Relaxed surfaces of Ta2Zr3Ge3 (P63/mcm)

Miller indices refer to the conventional cell with roughly a = 7.9 Å, c = 5.4 Å. A slab's termination, or an adsorbate's site, needn't be the most stable one. Unless it was free, the lattice is the bulk crystal's, which may come from another functional.

A (10-10) slab (12 Ge, 8 Ta and 12 Zr atoms), relaxed in r2SCAN with the first 12 atoms held:
32
Lattice="5.4366 0 0 0 7.9238 0 0 0 26.9623" pbc="T T F"
Ge 1.359 2.412 11.678
Ge 4.077 5.511 11.678
Ta 0 0 12.075
Ta 2.718 0 12.075
Zr 4.077 2.945 12.6
Zr 1.359 4.979 12.6
Ge 4.077 0.863 14.362
Zr 1.359 1.927 14.362
Zr 4.077 5.997 14.362
Ge 1.359 7.061 14.362
Zr 4.077 2.945 16.124
Zr 1.359 4.979 16.124
Ge 1.359 3.113 7.51
Ge 4.077 4.811 7.51
Zr 4.077 2.067 7.587
Zr 1.359 5.857 7.587
Zr 1.359 1 9.235
Zr 4.077 6.924 9.235
Ta 0 3.962 9.815
Ta 2.718 3.962 9.815
Ge 4.077 1.551 10.193
Ge 1.359 6.372 10.193
Ta 0 0 16.678
Ta 2.718 0 16.678
Ge 1.359 2.394 16.975
Ge 4.077 5.53 16.975
Ta 0 3.962 18.726
Ta 2.718 3.962 18.726
Ge 4.077 1.653 19.198
Ge 1.359 6.271 19.198
Zr 1.359 1.097 19.319
Zr 4.077 6.827 19.319

A (0001) slab (12 Ge, 8 Ta and 12 Zr atoms), relaxed in r2SCAN:
32
Lattice="7.9238 0 0 -3.9619 6.8622 0 0 0 25.8731" pbc="T T F"
Ta 0 4.575 7.746
Ge 3.12 0 8.741
Ge -1.56 2.702 8.741
Ge 2.402 4.16 8.741
Zr 1.019 1.783 8.994
Zr -2.927 5.088 8.994
Zr 1.908 6.853 8.994
Ta 3.962 2.287 10.095
Ta 0 4.575 10.285
Ge 4.814 0.012 11.598
Zr -1.012 1.755 11.571
Ge 1.565 2.687 11.598
Ge 5.506 4.163 11.598
Zr 2.948 5.109 11.571
Zr -1.936 6.861 11.571
Ta 3.962 2.287 12.861
Ta 0 4.575 13.012
Zr 5.898 0.002 14.302
Zr 1.014 1.754 14.302
Ge -1.544 2.699 14.275
Ge 2.396 4.175 14.275
Zr 4.973 5.107 14.302
Ge -0.852 6.85 14.275
Ta 3.962 2.287 15.588
Ta 0 4.575 15.779
Zr 2.054 0.009 16.879
Zr 6.889 1.774 16.879
Zr 2.943 5.079 16.879
Ge 4.804 0 17.132
Ge 1.56 2.702 17.132
Ge -2.402 4.16 17.132
Ta 3.962 2.287 18.127

A (10-11) slab (18 Ge, 12 Ta and 18 Zr atoms), relaxed in r2SCAN:
48
Lattice="7.9238 0 0 3.9619 8.7548 0 0 0 27.7261" pbc="T T F"
Zr 2.971 1.56 7.708
Ge 5.557 0.73 8.069
Ta 8.018 7.197 8.319
Ge 7.181 4.548 8.469
Zr 9.913 4.553 8.652
Ta 7.97 1.939 8.854
Ge 5.542 8.35 8.916
Zr 4.996 3.181 9.557
Zr 10.854 7.597 9.612
Ta 3.971 0.099 10.328
Ge 2.437 2.449 10.268
Zr 5.979 6.205 10.57
Ge 8.776 6.22 10.711
Ta 7.946 3.554 11.017
Ge 6.369 1.279 11.096
Zr 1.013 0.521 11.684
Zr 2.962 4.867 11.769
Ge 5.525 4.118 12.308
Ta 3.981 1.792 12.456
Ge 7.063 7.885 12.774
Zr 9.867 7.94 12.823
Ge 1.561 2.943 13.249
Ta 7.911 5.259 13.154
Zr 6.911 2.227 13.828
Zr 4.975 6.528 13.898
Ge 10.325 5.812 14.477
Ta 3.974 3.496 14.572
Zr 2.019 0.814 14.903
Ge 4.823 0.87 14.952
Ta 7.905 6.963 15.27
Ge 6.361 4.636 15.418
Zr 8.923 3.888 15.957
Zr 10.872 8.234 16.042
Ge 5.516 7.475 16.63
Ta 3.94 5.2 16.709
Ge 3.11 2.534 17.016
Zr 5.907 2.55 17.156
Ta 7.915 8.656 17.398
Ge 9.448 6.305 17.458
Zr 1.032 1.157 18.114
Zr 6.889 5.574 18.169
Ge 6.343 0.405 18.81
Ta 3.916 6.816 18.872
Zr 1.972 4.202 19.074
Ge 4.705 4.207 19.257
Ta 3.867 1.558 19.408
Ge 6.329 8.024 19.657
Zr 8.914 7.195 20.018

A (11-22) slab (30 Ge, 20 Ta and 30 Zr atoms), relaxed in r2SCAN:
80
Lattice="9.6095 0 0 0 13.7244 0 0 0 25.2308" pbc="T T F"
Ge 0.411 0 7.61
Zr 5.015 1.801 7.819
Ge 9.202 4.16 7.833
Ge 9.202 9.565 7.833
Zr 5.015 11.923 7.819
Ta 1.64 2.371 8.185
Ge 3.749 4.152 8.239
Ta 6.55 4.517 8.22
Ta 6.55 9.207 8.22
Ge 3.749 9.572 8.239
Ta 1.64 11.354 8.185
Zr 4.232 6.862 8.278
Zr 8.91 6.862 8.295
Ge 3.067 0 8.452
Zr 8.141 1.749 8.704
Zr 8.141 11.975 8.704
Zr 1.648 5.123 9.721
Ge 6.572 6.862 9.703
Zr 1.648 8.601 9.721
Ge 6.061 2.697 10.208
Ge 6.061 11.027 10.208
Ta 3.259 2.256 10.326
Ta 3.259 11.469 10.326
Zr 0.918 0 10.395
Zr 5.645 0 10.377
Ta 8.049 4.602 10.395
Ta 8.049 9.122 10.395
Ge 0.509 2.712 10.613
Ge 0.509 11.013 10.613
Zr 4.858 5.093 10.907
Zr 4.858 8.631 10.907
Ge 9.596 6.862 11.038
Ge 3.343 0 11.945
Zr 8.01 1.754 12.089
Zr 8.01 11.971 12.089
Ge 2.734 4.168 12.326
Ge 2.734 9.556 12.326
Ta 4.805 2.303 12.615
Ta 0 4.567 12.615
Zr 7.225 6.862 12.571
Ta 0 9.158 12.615
Ta 4.805 11.421 12.615
Zr 2.384 6.862 12.66
Ge 6.875 4.168 12.905
Ge 6.875 9.556 12.905
Zr 1.6 1.754 13.142
Zr 1.6 11.971 13.142
Ge 6.266 0 13.285
Ge 0.014 6.862 14.192
Zr 4.751 5.093 14.324
Zr 4.751 8.631 14.324
Ge 9.101 2.712 14.618
Ge 9.101 11.013 14.618
Zr 8.692 0 14.836
Ta 1.56 4.602 14.836
Ta 1.56 9.122 14.836
Zr 3.964 0 14.854
Ta 6.35 2.256 14.904
Ta 6.35 11.469 14.904
Ge 3.548 2.697 15.022
Ge 3.548 11.027 15.022
Zr 7.962 5.123 15.51
Ge 3.037 6.862 15.528
Zr 7.962 8.601 15.51
Zr 1.469 1.749 16.527
Zr 1.469 11.975 16.527
Ge 6.543 0 16.779
Zr 0.7 6.862 16.935
Ta 7.969 2.371 17.045
Ge 5.86 4.152 16.991
Ta 3.059 4.517 17.011
Zr 5.377 6.862 16.953
Ta 3.059 9.207 17.011
Ge 5.86 9.572 16.991
Ta 7.969 11.354 17.045
Zr 4.595 1.801 17.412
Ge 0.408 4.16 17.398
Ge 0.408 9.565 17.398
Zr 4.595 11.923 17.412
Ge 9.199 0 17.621
